Relaxed structures: In0.1875Al0.125Ga0.6875As0.875P0.125/GaAs on GaAs(001)

Each layer is strained to the substrate's lattice, and an alloy is one quasirandom cell.

Bulk In0.1875Al0.125Ga0.6875As0.875P0.125, strained in its (001) plane (2 Al, 14 As, 11 Ga, 3 In and 2 P atoms), relaxed in r2SCAN+rVV10:
32
Lattice="7.9917 0 0 0 7.9917 0 0 0 11.5205" pbc="T T T"
Ga 4.029 4.015 0.675
Ga 7.969 4.017 0.696
In 4.016 7.985 0.698
Ga 7.969 7.967 0.716
As 6.004 4.003 2.149
As 2.001 4.089 2.057
As 1.911 7.888 2.172
As 6.077 7.986 2.26
In 1.965 2.022 3.611
Ga 6.032 2.03 3.609
Ga 2.004 5.958 3.635
Ga 5.98 5.961 3.636
P 3.996 5.909 4.96
As 4.096 2.086 5.055
As 7.982 5.983 5.075
As 7.897 1.993 5.167
Ga 7.974 4.012 6.509
Al 4.013 4.063 6.451
In 4.046 7.93 6.5
Ga 7.93 7.964 6.556
As 1.998 4.001 7.882
As 5.994 4.021 7.909
As 1.913 7.987 7.993
P 6.072 7.978 8.015
Ga 6.027 1.99 9.321
Ga 6.028 6.011 9.323
Al 1.973 2.03 9.351
Ga 1.961 5.961 9.355
As 4.006 2.085 10.7
As 4.014 5.918 10.681
As 7.988 2.001 10.817
As 7.968 5.989 10.791

A superlattice of the two layers (2 Al, 45 As, 41 Ga, 5 In and 3 P atoms), relaxed in r2SCAN:
96
Lattice="7.9917 0 0 0 7.9917 0 0 0 34.2338" pbc="T T T"
Ga 4.016 4.016 0.706
Ga 7.978 4.026 0.696
In 4.021 7.977 0.717
Ga 7.966 7.954 0.737
As 1.992 4.092 2.081
As 6.01 4.005 2.155
As 1.912 7.877 2.185
As 6.078 7.98 2.28
In 1.965 2.016 3.619
Ga 6.039 2.032 3.617
Ga 2.006 5.956 3.657
Ga 5.982 5.954 3.654
P 3.999 5.905 4.977
As 4.099 2.085 5.06
As 7.983 5.983 5.09
As 7.901 1.991 5.177
Ga 7.978 4.01 6.517
Al 4.014 4.057 6.461
In 4.046 7.932 6.51
Ga 7.932 7.964 6.566
As 2 3.999 7.889
As 5.997 4.018 7.913
As 1.913 7.988 8.004
P 6.077 7.978 8.021
Ga 6.034 1.989 9.324
Ga 6.034 6.009 9.324
Al 1.971 2.032 9.358
Ga 1.963 5.959 9.363
As 4.01 2.086 10.694
As 4.02 5.921 10.677
As 7.989 2.008 10.828
As 7.969 5.981 10.8
Ga 4.036 4.017 12.182
Ga 7.965 4.018 12.244
In 4.017 7.989 12.213
Ga 7.971 7.966 12.233
As 2.024 4.095 13.575
As 5.98 4.007 13.689
As 1.913 7.889 13.684
As 6.077 7.989 13.772
In 1.984 2.026 15.117
Ga 6.009 2.02 15.135
Ga 2.033 5.964 15.15
Ga 5.962 5.979 15.163
As 0.002 5.964 16.55
P 3.996 5.991 16.522
As 4.085 2 16.612
As 7.903 2.021 16.648
Ga 4.012 4.061 17.935
Ga 4.009 7.927 17.929
Ga 7.972 4.02 18.021
Ga 7.973 7.964 17.971
As 2.006 7.979 19.349
As 2.016 4.008 19.365
As 5.971 4.029 19.404
As 5.98 7.957 19.384
Ga 2.011 1.995 20.761
Ga 5.978 1.994 20.767
Ga 2.001 5.997 20.785
Ga 5.988 5.998 20.83
As 0 1.998 22.169
As 3.993 1.996 22.195
As 0.009 5.996 22.207
As 3.984 5.997 22.216
Ga 0.002 0.009 23.603
Ga 3.991 0.005 23.613
Ga 0.002 3.989 23.603
Ga 3.992 3.993 23.612
As 1.997 0.005 25.019
As 5.993 0.003 25.014
As 1.995 3.993 25.023
As 5.994 3.994 25.018
Ga 1.999 1.996 26.431
Ga 5.991 1.996 26.429
Ga 1.998 5.998 26.428
Ga 5.991 5.997 26.428
As 0.001 1.988 27.831
As 3.993 1.998 27.845
As 0 6.004 27.835
As 3.994 5.995 27.849
Ga 0.002 3.993 29.218
Ga 0.002 0.004 29.262
Ga 3.993 0.005 29.264
Ga 3.991 3.992 29.262
As 6.017 3.984 30.637
As 1.996 0.004 30.686
As 5.994 0.012 30.673
As 1.971 3.991 30.653
Ga 6.008 5.979 32.037
Ga 1.972 2.012 32.095
Ga 6.015 2.015 32.089
Ga 1.979 5.979 32.076
As 4.014 5.906 33.417
As 3.996 2.089 33.457
As 7.967 6 33.493
As 7.987 1.987 33.559
